Relaxed structures from a DFT study of SiMe3(OEt) adsorbed on α-cristobalite SiO2(101) with 2.4 OSiMe3 and 2.4 OH per nm²

They can include metastable forms and reference structures, such as a clean host or a free molecule. Learned potentials proposed many of the starting structures, and made any amorphous part.

A slab (C17H62O65Si37), relaxed in r2SCAN+rVV10 with the first 40 atoms held:
181
Lattice="12.8567 0 0 -2.0524 12.6918 0 0 0 36" pbc="T T F"
H 7.08 2.814 5
H 3.353 5.987 5
H -0.375 9.16 5
H 8.755 12.333 5
H 1.73 0.184 5.474
H 10.859 3.357 5.474
H 7.132 6.53 5.474
H 3.405 9.703 5.474
O 5.86 1.102 6.332
O 2.133 4.275 6.332
O 11.262 7.448 6.332
O 7.535 10.621 6.332
Si 6.589 2.542 6.355
Si 2.862 5.715 6.355
Si -0.866 8.888 6.355
Si 8.264 12.061 6.355
Si 2.254 0.294 6.843
O 9.267 0.518 6.773
Si 11.383 3.467 6.843
O 5.539 3.691 6.773
Si 7.656 6.64 6.843
O 1.812 6.864 6.773
Si 3.929 9.813 6.843
O 10.941 10.037 6.773
O 0 2.816 6.898
O 9.129 5.989 6.898
O 5.402 9.162 6.898
O 1.675 12.335 6.898
Si 5.232 0.017 7.345
O 2.383 1.84 7.29
Si 1.505 3.19 7.345
O 11.512 5.013 7.29
Si 10.634 6.363 7.345
O 7.785 8.186 7.29
Si 6.907 9.536 7.345
O 4.058 11.358 7.29
O 7.806 2.577 7.414
O 4.078 5.75 7.414
O 0.351 8.923 7.414
O 9.48 12.096 7.414
Si 9.107 1.719 7.845
Si 5.375 4.894 7.839
Si 1.648 8.071 7.832
O 10.409 2.674 7.865
O 6.683 5.842 7.865
O 2.958 9.015 7.865
Si 10.777 11.235 7.855
O -0.773 12.188 7.865
O 5.265 0.651 8.828
O 10.683 6.978 8.841
O 6.978 10.151 8.839
O 1.497 3.769 8.87
O 8.927 1.113 9.328
O 5.141 4.31 9.321
O 1.412 7.488 9.31
O 10.579 10.645 9.348
O 5.911 8.179 10.189
O 2.051 11.408 10.165
Si 4.789 0.175 10.292
O 9.667 5.037 10.275
Si 10.274 6.535 10.338
Si 6.511 9.674 10.307
O 0.444 1.903 10.382
Si 1.11 3.374 10.399
O 7.372 3.81 10.626
O 3.638 6.953 10.611
Si 2.146 7.544 10.74
O 11.068 0.579 10.836
Si 9.558 1.138 10.815
Si 5.857 4.331 10.765
O -0.139 10.073 10.809
Si -1.641 10.671 10.837
O 5.352 10.67 10.835
O 3.691 1.197 10.88
O 9.143 7.548 10.899
O 0.05 4.416 11.039
Si 5.103 7.231 11.226
O 6.055 0.18 11.287
O 2.429 3.425 11.341
Si 8.834 4.065 11.269
O 11.545 6.617 11.326
O 2.222 9.052 11.33
Si 1.373 10.426 11.267
Si 12.552 0.896 11.408
O 9.567 2.638 11.418
O 5.879 5.825 11.396
O 7.734 9.721 11.358
O -1.558 12.175 11.428
O 8.651 0.168 11.732
O 5.038 3.343 11.734
O 1.306 6.627 11.746
Si 3.661 2.503 11.833
O 10.308 9.759 11.815
Si 5.246 11.976 11.784
Si -0.057 5.775 11.906
Si 8.985 8.832 11.876
O 5.033 7.898 12.702
O 1.456 11.083 12.749
O 12.565 1.615 12.847
O 8.749 4.697 12.76
H 8.403 5.59 12.844
H 4.653 8.777 12.798
H 1.133 11.981 12.87
H 0.015 8.684 13.23
O 5.012 11.495 13.302
O 3.507 2.006 13.358
O 8.72 8.302 13.364
O -0.214 5.569 13.501
H 12.373 1.209 13.708
H 7.991 1.846 13.773
H 11.3 8.3 13.916
H 2.549 7.086 13.968
H 7.659 11.13 13.966
H 6.295 1.547 14.143
H 4.417 4.979 14.073
C -0.489 8.338 14.134
H 1.579 0.144 14.345
H 1.409 3.961 14.255
H -1.613 11.483 14.278
H 10.074 0.058 14.539
C 7.317 1.384 14.497
H 5.71 3.872 14.54
H 10.053 2.62 14.663
Si 0.19 6.695 14.675
C 7.419 11.863 14.741
Si 5.587 12.246 14.674
Si 3.498 2.789 14.829
C 4.704 4.212 14.797
H 6.258 9.41 14.764
H 11.396 3.715 14.942
C 2.033 6.879 14.906
H -0.326 9.097 14.901
C -0.945 12.045 14.935
H 9.529 5.896 14.973
H 5.925 7.705 15.006
Si 8.36 8.099 14.967
C 1.762 3.366 15.099
H 7.784 5.682 15.059
H 1.08 2.52 15.196
C 6.582 8.522 15.304
H -0.166 11.366 15.286
H 7.434 1.922 15.442
C 10.63 3.121 15.445
H 2.5 6.008 15.364
C 8.613 6.307 15.4
H 9.7 10.119 15.474
O 12.243 0.878 15.604
H 2.208 7.733 15.569
H 7.739 11.456 15.7
H 4.749 4.689 15.78
H 3.546 11.687 15.915
H 3.455 0.605 15.997
H 9.95 3.803 15.958
H 1.683 3.978 16
C 9.507 9.171 15.978
C 3.974 1.555 16.142
C 4.614 11.547 16.097
C -1.695 12.647 16.1
H 5.045 1.353 16.156
H 10.468 8.684 16.154
H 4.793 10.479 16.224
H 11.215 6.13 16.28
C -0.552 6.157 16.297
H 6.446 8.704 16.374
H 8.67 6.202 16.488
Si 11.356 1.881 16.61
H -0.2 5.167 16.591
H 10.662 11.864 16.685
H 1.052 0.48 16.768
H 9.155 0.727 16.925
H 9.059 9.391 16.951
H 4.863 12.046 17.037
H 3.695 1.937 17.128
H -0.246 6.862 17.076
C 10.026 0.948 17.539
H 0.538 3.012 17.554
H 10.399 0.003 17.945
C -0.392 2.594 17.937
H 9.691 1.552 18.387
H 11.932 3.391 18.464
H -0.14 1.833 18.68

A slab (C17H62O65Si37), relaxed in r2SCAN+rVV10 with the first 40 atoms held:
181
Lattice="12.8567 0 0 -2.0524 12.6918 0 0 0 36" pbc="T T F"
H 7.08 2.814 5
H 3.353 5.987 5
H -0.375 9.16 5
H 8.755 12.333 5
H 1.73 0.184 5.474
H 10.859 3.357 5.474
H 7.132 6.53 5.474
H 3.405 9.703 5.474
O 5.86 1.102 6.332
O 2.133 4.275 6.332
O 11.262 7.448 6.332
O 7.535 10.621 6.332
Si 6.589 2.542 6.355
Si 2.862 5.715 6.355
Si -0.866 8.888 6.355
Si 8.264 12.061 6.355
Si 2.254 0.294 6.843
O 9.267 0.518 6.773
Si 11.383 3.467 6.843
O 5.539 3.691 6.773
Si 7.656 6.64 6.843
O 1.812 6.864 6.773
Si 3.929 9.813 6.843
O 10.941 10.037 6.773
O 0 2.816 6.898
O 9.129 5.989 6.898
O 5.402 9.162 6.898
O 1.675 12.335 6.898
Si 5.232 0.017 7.345
O 2.383 1.84 7.29
Si 1.505 3.19 7.345
O 11.512 5.013 7.29
Si 10.634 6.363 7.345
O 7.785 8.186 7.29
Si 6.907 9.536 7.345
O 4.058 11.358 7.29
O 7.806 2.577 7.414
O 4.078 5.75 7.414
O 0.351 8.923 7.414
O 9.48 12.096 7.414
Si 9.102 1.724 7.833
Si 1.653 8.065 7.845
Si 10.777 11.24 7.839
O 10.412 2.669 7.866
Si 5.375 4.888 7.854
O 6.681 5.842 7.866
O 2.954 9.021 7.864
O -0.772 12.188 7.866
O 5.28 0.656 8.828
O 1.568 3.813 8.836
O 10.666 6.984 8.84
O 6.9 10.122 8.866
O 8.864 1.142 9.313
O 5.177 4.29 9.344
O 1.492 7.457 9.33
O 10.548 10.648 9.318
O 0.509 1.845 10.188
O 9.538 5.055 10.2
O 2.23 11.382 10.227
Si 4.881 0.19 10.318
Si 1.121 3.335 10.309
Si 10.223 6.515 10.32
O 5.904 8.229 10.381
Si 6.536 9.715 10.396
O 11.099 0.594 10.586
O -0.066 10.156 10.611
Si 9.609 1.186 10.739
O 7.331 3.709 10.782
Si 5.827 4.301 10.827
O 3.651 6.943 10.837
Si 2.14 7.498 10.811
Si -1.582 10.674 10.757
O 3.744 1.179 10.904
O -0.013 4.335 10.876
O 9.13 7.531 10.935
O 5.465 10.742 11.044
Si 12.56 0.879 11.209
Si 1.401 10.422 11.237
O 6.167 0.271 11.283
O 9.689 2.69 11.34
O 2.36 3.374 11.336
Si 8.833 4.062 11.273
O 11.502 6.527 11.303
O 7.867 9.784 11.317
O 5.917 5.802 11.423
Si 5.144 7.229 11.405
O 2.145 9.004 11.398
O -1.558 12.174 11.377
O 1.246 6.538 11.748
O 10.466 9.689 11.738
O 8.779 0.262 11.75
O 4.926 3.382 11.806
Si -0.1 5.649 11.816
Si 3.59 2.472 11.87
Si 9.081 8.863 11.851
Si 5.352 12.115 11.888
O 12.466 1.532 12.689
O 1.327 11.083 12.717
H 12.099 2.418 12.78
O 8.876 4.71 12.763
O 5.206 7.936 12.846
H 0.966 11.972 12.784
H 8.43 5.554 12.891
H 7.392 2.31 13.209
O -0.304 5.174 13.339
O 3.295 1.946 13.354
O 8.891 8.435 13.393
O 5.142 11.921 13.475
H 0.23 8.156 13.623
H 4.865 7.611 13.695
H 5.797 1.98 13.868
H 11.345 8.03 13.852
H 9.588 11.503 13.896
H 9.878 0.789 14.12
C 6.859 1.996 14.108
H 2.472 8.543 14.203
H 3.722 9.796 14.221
H 6.681 10.386 14.227
C -0.547 7.84 14.324
H 10.943 10.495 14.405
H 0.845 3.251 14.562
Si 7.498 0.349 14.681
C 9.927 10.803 14.663
Si -0.312 6.043 14.76
C 2.98 9.278 14.83
Si 8.816 9.312 14.811
H -0.088 12.093 14.824
Si 2.793 1.74 14.92
H 7.029 2.767 14.862
H 5.912 5.024 14.924
C 9.318 0.562 15.029
H 0.337 1.614 14.953
H 2.157 6.196 14.976
H 7.102 6.316 15.034
C 7.04 9.768 15.05
H 1.664 12.12 15.029
H 6.412 8.877 15.068
C 1.069 2.386 15.187
H -0.458 8.486 15.202
H 2.234 10.004 15.154
H 10.226 5.365 15.271
C 0.737 12.615 15.315
H 7.726 12.39 15.504
C 6.47 5.648 15.627
C 1.33 5.879 15.618
O 4.476 7.55 15.587
H 9.969 11.35 15.61
H 9.437 1.416 15.705
H 4.181 3.64 15.68
C 11.19 5.277 15.777
H 11.405 4.211 15.895
C 4.003 2.621 16.026
H 1.529 4.861 15.95
C 3.613 8.611 16.023
H 6.883 10.316 15.982
H 4.965 2.112 16.066
H 10.453 8.002 16.147
H 3.514 12.305 16.073
H 0.94 2.675 16.234
H 7.126 4.994 16.206
C 9.396 8.248 16.225
C 4.587 12.435 16.218
H 8.838 7.313 16.303
H 0.603 12.486 16.394
H 1.34 6.52 16.504
H 4.999 11.475 16.535
H 4.2 9.335 16.601
Si 5.337 6.656 16.705
H 2.848 8.195 16.689
H 11.103 5.717 16.773
H 6.785 0.452 17.038
H 3.61 2.677 17.044
H 3.436 5.107 17.208
H 9.252 8.794 17.162
H 6.915 8.483 17.397
C 4.183 5.656 17.776
C 6.266 7.762 17.889
H 4.749 4.937 18.373
H 3.658 6.315 18.474
H 6.888 7.148 18.546
H 5.57 8.311 18.529

A slab (C17H62O65Si37), relaxed in r2SCAN+rVV10 with the first 40 atoms held:
181
Lattice="12.8567 0 0 -2.0524 12.6918 0 0 0 36" pbc="T T F"
H 7.08 2.814 5
H 3.353 5.987 5
H -0.375 9.16 5
H 8.755 12.333 5
H 1.73 0.184 5.474
H 10.859 3.357 5.474
H 7.132 6.53 5.474
H 3.405 9.703 5.474
O 5.86 1.102 6.332
O 2.133 4.275 6.332
O 11.262 7.448 6.332
O 7.535 10.621 6.332
Si 6.589 2.542 6.355
Si 2.862 5.715 6.355
Si -0.866 8.888 6.355
Si 8.264 12.061 6.355
Si 2.254 0.294 6.843
O 9.267 0.518 6.773
Si 11.383 3.467 6.843
O 5.539 3.691 6.773
Si 7.656 6.64 6.843
O 1.812 6.864 6.773
Si 3.929 9.813 6.843
O 10.941 10.037 6.773
O 0 2.816 6.898
O 9.129 5.989 6.898
O 5.402 9.162 6.898
O 1.675 12.335 6.898
Si 5.232 0.017 7.345
O 2.383 1.84 7.29
Si 1.505 3.19 7.345
O 11.512 5.013 7.29
Si 10.634 6.363 7.345
O 7.785 8.186 7.29
Si 6.907 9.536 7.345
O 4.058 11.358 7.29
O 7.806 2.577 7.414
O 4.078 5.75 7.414
O 0.351 8.923 7.414
O 9.48 12.096 7.414
Si 9.103 1.723 7.831
Si 5.377 4.891 7.848
Si 1.648 8.068 7.839
O 10.411 2.671 7.867
O 6.681 5.845 7.866
O 2.956 9.015 7.866
Si 10.779 11.235 7.856
O -0.774 12.191 7.865
O 5.277 0.634 8.835
O 1.536 3.807 8.846
O 10.68 7.001 8.829
O 6.927 10.151 8.848
O 8.868 1.125 9.304
O 5.185 4.295 9.336
O 1.425 7.477 9.32
O 10.599 10.645 9.351
O 9.567 5.09 10.207
Si 4.822 0.204 10.322
O 0.47 1.899 10.272
Si 1.109 3.381 10.346
Si 10.228 6.564 10.314
O 5.835 8.249 10.268
Si 6.484 9.728 10.344
O 2.098 11.427 10.254
O 11.082 0.576 10.636
Si 9.591 1.176 10.741
O 3.613 6.916 10.69
O 7.357 3.762 10.772
Si 5.849 4.334 10.81
Si 2.121 7.523 10.773
O -0.119 10.114 10.84
Si -1.628 10.686 10.845
O 3.721 1.25 10.862
O 0.002 4.4 10.941
O 9.126 7.599 10.875
O 5.386 10.755 10.941
O 6.091 0.26 11.316
Si 12.532 0.903 11.274
O 9.694 2.69 11.306
O 2.377 3.436 11.343
Si 8.866 4.076 11.26
O 11.497 6.597 11.307
Si 5.083 7.233 11.28
O 7.745 9.77 11.349
Si 1.394 10.428 11.323
O 5.914 5.851 11.38
O 2.214 9.033 11.35
O -1.57 12.204 11.411
O 8.712 0.274 11.735
O 4.964 3.417 11.795
O 1.245 6.614 11.767
O 10.322 9.773 11.82
Si 5.302 12.096 11.847
Si 3.615 2.525 11.851
Si -0.107 5.734 11.855
Si 8.981 8.869 11.871
O 12.414 1.541 12.76
H 12.055 2.43 12.845
O 8.941 4.68 12.763
O 5.032 7.83 12.788
O 1.489 11.024 12.826
H 4.615 8.687 12.927
H 8.459 5.491 12.951
H 1.134 11.896 13.021
O 3.374 1.981 13.345
O -0.315 5.34 13.398
O 8.711 8.332 13.356
O 5.136 11.746 13.406
H 7.63 2.207 13.578
H -0.037 8.4 13.562
H 11.107 8.127 13.891
H 5.964 1.782 13.974
H 9.905 0.537 14.214
H 3.739 4.95 14.197
H 6.701 6.085 14.172
H 6.366 9.886 14.22
C 6.991 1.756 14.341
C -0.748 8.029 14.307
H -0.743 12.316 14.307
H 0.872 3.545 14.43
H -1.632 10.793 14.418
Si 7.543 0.018 14.727
H 5.151 4.025 14.706
H 10.396 12.341 14.686
Si -0.302 6.287 14.777
H 2.119 6.788 14.829
Si 7.991 8.097 14.83
C -1.533 11.791 14.848
Si 3.138 2.627 14.865
C 4.1 4.223 14.929
C 9.383 0.045 15.038
H 0.805 1.879 14.997
H 8.194 5.586 15.007
C 7.402 6.335 14.973
C 1.313 2.836 15.132
C 6.534 9.228 15.071
H 7.053 2.393 15.228
H -0.667 8.699 15.168
H 5.619 8.656 15.232
H 7.76 11.741 15.157
H 10.362 5.399 15.49
C 1.397 6.359 15.529
H 9.598 0.612 15.949
H 4.049 4.694 15.913
H 1.771 5.39 15.853
C 11.362 5.439 15.926
H 6.84 6.247 15.908
H 6.7 9.854 15.949
H 3.5 11.836 15.868
H 3.391 0.413 15.968
H 9.628 9.501 16.021
C 3.775 1.425 16.129
H 4.863 1.379 16.141
H 1.111 3.187 16.147
H 11.691 4.408 16.084
C 4.545 11.978 16.148
H 10.09 7.806 16.157
C 9.242 8.486 16.151
C -1.204 11.714 16.32
H 1.363 7.013 16.406
H 4.943 11.004 16.429
O 0.001 10.978 16.502
H 0.971 0.03 16.738
H 2.268 9.219 16.756
H 11.293 5.92 16.904
H 10.828 11.236 16.868
H 4.574 12.624 17.03
H 3.446 1.744 17.123
H 8.762 8.436 17.132
H -0.689 8.142 17.698
C 2.16 9.686 17.737
H 2.898 10.486 17.803
Si 0.434 10.338 17.965
C -0.732 8.952 18.43
H 2.404 8.939 18.496
H 11.086 9.284 18.49
H 1.025 12.502 19.01
C 0.379 11.663 19.281
H -0.462 8.534 19.403
H -0.632 12.05 19.428
H 0.724 11.275 20.243

A slab (C17H62O65Si37), relaxed in r2SCAN+rVV10 with the first 40 atoms held:
181
Lattice="12.8567 0 0 -2.0524 12.6918 0 0 0 36" pbc="T T F"
H 7.08 2.814 5
H 3.353 5.987 5
H -0.375 9.16 5
H 8.755 12.333 5
H 1.73 0.184 5.474
H 10.859 3.357 5.474
H 7.132 6.53 5.474
H 3.405 9.703 5.474
O 5.86 1.102 6.332
O 2.133 4.275 6.332
O 11.262 7.448 6.332
O 7.535 10.621 6.332
Si 6.589 2.542 6.355
Si 2.862 5.715 6.355
Si -0.866 8.888 6.355
Si 8.264 12.061 6.355
Si 2.254 0.294 6.843
O 9.267 0.518 6.773
Si 11.383 3.467 6.843
O 5.539 3.691 6.773
Si 7.656 6.64 6.843
O 1.812 6.864 6.773
Si 3.929 9.813 6.843
O 10.941 10.037 6.773
O 0 2.816 6.898
O 9.129 5.989 6.898
O 5.402 9.162 6.898
O 1.675 12.335 6.898
Si 5.232 0.017 7.345
O 2.383 1.84 7.29
Si 1.505 3.19 7.345
O 11.512 5.013 7.29
Si 10.634 6.363 7.345
O 7.785 8.186 7.29
Si 6.907 9.536 7.345
O 4.058 11.358 7.29
O 7.806 2.577 7.414
O 4.078 5.75 7.414
O 0.351 8.923 7.414
O 9.48 12.096 7.414
Si 9.107 1.719 7.846
Si 5.376 4.894 7.843
Si 1.646 8.07 7.833
Si 10.777 11.236 7.849
O 10.409 2.674 7.865
O 6.682 5.845 7.866
O 2.958 9.014 7.866
O -0.773 12.188 7.866
O 5.261 0.646 8.835
O 10.714 7.003 8.82
O 1.5 3.787 8.857
O 6.946 10.135 8.854
O 8.934 1.118 9.332
O 5.161 4.312 9.33
O 1.4 7.492 9.314
O 10.568 10.633 9.333
O 9.606 5.079 10.195
O 2.085 11.42 10.209
Si 4.806 0.197 10.317
Si 10.248 6.559 10.295
O 5.846 8.237 10.274
O 0.45 1.908 10.353
Si 1.09 3.39 10.375
Si 6.501 9.713 10.35
O 3.601 6.923 10.626
O 7.356 3.803 10.71
O 11.08 0.583 10.83
Si 9.586 1.185 10.811
Si 5.843 4.342 10.792
Si 2.118 7.538 10.752
O 9.12 7.595 10.801
O -0.124 10.061 10.754
Si -1.625 10.662 10.807
O 3.698 1.216 10.902
O 5.407 10.753 10.923
O 0.017 4.438 10.98
O 6.076 0.233 11.307
O 2.398 3.454 11.325
Si 8.85 4.107 11.251
O 11.494 6.625 11.312
Si 5.053 7.231 11.262
O 2.229 9.049 11.342
Si 1.368 10.419 11.265
Si 12.575 0.889 11.38
O 9.635 2.706 11.359
O 5.875 5.848 11.401
O 7.747 9.738 11.378
O -1.529 12.17 11.382
O 8.673 0.283 11.784
Si 3.615 2.529 11.843
O 4.988 3.379 11.755
O 1.252 6.651 11.767
Si 9.006 8.833 11.837
O 10.333 9.756 11.797
Si -0.105 5.777 11.876
Si 5.284 12.072 11.855
O 8.851 4.775 12.73
O -0.225 1.584 12.826
H 8.492 5.664 12.82
O 4.912 7.853 12.759
H 4.384 8.655 12.834
O 1.376 11.063 12.757
H 0.906 11.895 12.875
O 8.811 8.207 13.302
O 3.392 2.065 13.372
O -0.304 5.501 13.448
H -0.064 8.628 13.419
O 5.055 11.648 13.387
H 7.482 1.884 13.594
H 12.245 1.247 13.654
H 5.73 1.807 13.687
H 3.924 5.141 13.876
H 11.137 8.244 13.891
H 10.968 3.301 14.116
H 6.08 9.38 14.134
C 6.644 1.617 14.244
H 9.687 2.084 14.197
H 6.574 6.276 14.204
C -0.685 8.233 14.228
H 1.016 3.866 14.257
H 2.316 7.046 14.313
H 5.318 4.2 14.404
H -1.669 11.214 14.625
C 4.288 4.463 14.652
Si -0.079 6.552 14.726
H 7.317 10.466 14.744
C 10.258 2.808 14.781
Si 3.248 2.925 14.797
Si 8.094 8.139 14.796
H -0.538 12.549 14.84
Si 4.772 12.53 14.771
C 6.847 9.493 14.896
H 8.019 5.654 15.025
C 7.297 6.473 14.999
H 2.398 11.815 14.991
H 0.895 2.329 15.081
H 6.681 2.3 15.095
C 1.451 3.266 15.055
H -0.592 8.928 15.066
H 9.561 3.561 15.151
C 1.715 6.763 15.18
O 11.74 1.028 15.423
C -1.156 11.822 15.376
H 7.158 12.679 15.479
H 4.304 5.022 15.591
H 2.161 5.878 15.627
H 3.535 10.621 15.603
C 3.315 11.693 15.568
C 10.958 2.125 15.926
H 10.831 5.551 15.905
H 6.743 6.452 15.942
H 1.789 7.578 15.907
H 9.969 9.287 15.947
H 6.358 9.5 15.873
H -0.485 11.166 15.936
H 1.293 3.78 16.006
C 6.197 12.521 15.973
C 9.386 8.38 16.11
H 4.897 1.715 16.243
C 3.826 1.905 16.243
C 11.86 5.803 16.165
H 10.077 7.543 16.155
H 3.311 0.945 16.3
H 11.623 2.823 16.446
Si 12.562 0.031 16.484
H -0.503 4.88 16.475
H 6.264 11.615 16.571
H 3.141 12.033 16.59
H 8.093 0.668 16.659
H 10.235 1.742 16.656
H 8.678 11.038 16.706
H -1.01 6.476 17.026
H 8.898 8.466 17.085
H 3.588 2.456 17.159
H 1.237 1.798 17.388
C 9.304 11.621 17.38
C 0.578 1.033 17.797
H 9.834 10.924 18.035
H 8.642 12.223 18.008
H 1.185 0.37 18.419
H -0.143 1.523 18.456

A slab (C12H48O64Si36), relaxed in r2SCAN+rVV10 with the first 40 atoms held:
160
Lattice="12.8567 0 0 -2.0524 12.6918 0 0 0 29" pbc="T T F"
H 7.08 2.814 5
H 3.353 5.987 5
H -0.375 9.16 5
H 8.755 12.333 5
H 1.73 0.184 5.474
H 10.859 3.357 5.474
H 7.132 6.53 5.474
H 3.405 9.703 5.474
O 5.86 1.102 6.332
O 2.133 4.275 6.332
O 11.262 7.448 6.332
O 7.535 10.621 6.332
Si 6.589 2.542 6.355
Si 2.862 5.715 6.355
Si -0.866 8.888 6.355
Si 8.264 12.061 6.355
Si 2.254 0.294 6.843
O 9.267 0.518 6.773
Si 11.383 3.467 6.843
O 5.539 3.691 6.773
Si 7.656 6.64 6.843
O 1.812 6.864 6.773
Si 3.929 9.813 6.843
O 10.941 10.037 6.773
O 0 2.816 6.898
O 9.129 5.989 6.898
O 5.402 9.162 6.898
O 1.675 12.335 6.898
Si 5.232 0.017 7.345
O 2.383 1.84 7.29
Si 1.505 3.19 7.345
O 11.512 5.013 7.29
Si 10.634 6.363 7.345
O 7.785 8.186 7.29
Si 6.907 9.536 7.345
O 4.058 11.358 7.29
O 7.806 2.577 7.414
O 4.078 5.75 7.414
O 0.351 8.923 7.414
O 9.48 12.096 7.414
Si 9.104 1.722 7.835
Si 5.377 4.892 7.846
Si 1.649 8.069 7.839
O 10.411 2.671 7.866
O 6.681 5.845 7.866
O 2.957 9.016 7.865
Si 10.778 11.235 7.854
O -0.774 12.19 7.865
O 5.281 0.634 8.836
O 10.678 7.001 8.828
O 6.936 10.151 8.847
O 1.52 3.802 8.851
O 8.883 1.123 9.31
O 5.18 4.295 9.333
O 1.431 7.485 9.324
O 10.588 10.64 9.344
O 9.611 5.068 10.216
O 2.12 11.406 10.235
Si 4.839 0.185 10.321
O 0.489 1.888 10.302
Si 10.251 6.551 10.316
O 5.878 8.225 10.26
Si 6.51 9.71 10.342
Si 1.124 3.372 10.36
O 11.096 0.577 10.656
O 7.376 3.767 10.728
O 3.635 6.935 10.67
Si 9.599 1.163 10.752
Si 5.865 4.323 10.797
Si 2.139 7.526 10.771
O -0.109 10.096 10.788
Si -1.618 10.669 10.828
O 3.732 1.214 10.885
O 9.14 7.567 10.897
O 5.4 10.721 10.944
O 0.024 4.377 10.993
O 6.111 0.23 11.312
Si 12.552 0.882 11.295
O 9.686 2.673 11.332
O 2.418 3.431 11.323
Si 8.875 4.068 11.257
O 11.535 6.598 11.287
Si 5.105 7.225 11.273
O 7.773 9.757 11.341
Si 1.391 10.423 11.301
O 5.914 5.832 11.387
O 2.211 9.03 11.372
O -1.551 12.181 11.405
O 8.726 0.243 11.736
Si 3.642 2.511 11.847
O 5.004 3.38 11.779
O 1.282 6.595 11.76
O 10.347 9.749 11.809
Si 5.317 12.063 11.85
Si -0.083 5.738 11.867
Si 9.002 8.853 11.875
O 12.452 1.485 12.798
O 8.911 4.678 12.759
O 5.048 7.83 12.778
O 1.431 11.061 12.792
H 12.077 2.363 12.913
H 8.463 5.514 12.921
H 4.667 8.705 12.904
H 1.08 11.948 12.921
O 3.397 1.999 13.351
O -0.305 5.417 13.427
O 8.732 8.334 13.364
H 0.019 8.503 13.423
O 5.144 11.696 13.404
H 7.68 2.14 13.625
H 11.187 8.222 13.844
H 5.992 1.742 13.948
H 3.88 4.976 14.139
C -0.649 8.156 14.216
H 9.904 0.335 14.269
H 6.404 9.88 14.333
C 7.002 1.695 14.358
H 0.943 3.636 14.4
H 6.878 6.05 14.419
H 2.271 6.83 14.509
H 5.258 4.009 14.66
Si -0.159 6.441 14.743
Si 5.461 12.637 14.75
Si 3.197 2.689 14.856
C 4.216 4.25 14.883
Si 8.101 8.141 14.884
H -0.546 8.861 15.045
H 0.856 2 15.054
C 1.381 2.955 15.13
H 8.484 5.647 15.065
C 7.653 6.35 15.132
H 5.673 8.499 15.146
C 6.553 9.144 15.123
C 7.287 12.647 15.124
H 7.038 2.326 15.251
C 1.605 6.535 15.323
H 7.683 11.664 15.379
H 1.97 5.598 15.739
H 10.569 5.668 15.747
H 3.416 11.795 15.833
H 4.186 4.742 15.858
H 9.676 9.739 15.918
H 3.348 0.502 15.999
H 9.538 0.622 15.968
H 4.88 1.371 16.125
C 3.799 1.488 16.138
H 1.198 3.362 16.128
C 11.614 5.702 16.061
H 7.213 6.241 16.128
H 1.683 7.3 16.102
H 10.265 8.091 16.131
C 9.37 8.71 16.122
H 6.608 9.679 16.073
C 4.462 11.891 16.129
H 11.93 4.677 16.265
H 4.825 10.893 16.376
H 11.67 6.263 16.997
H 4.502 12.499 17.035
H 3.513 1.841 17.133
H 8.934 8.685 17.125
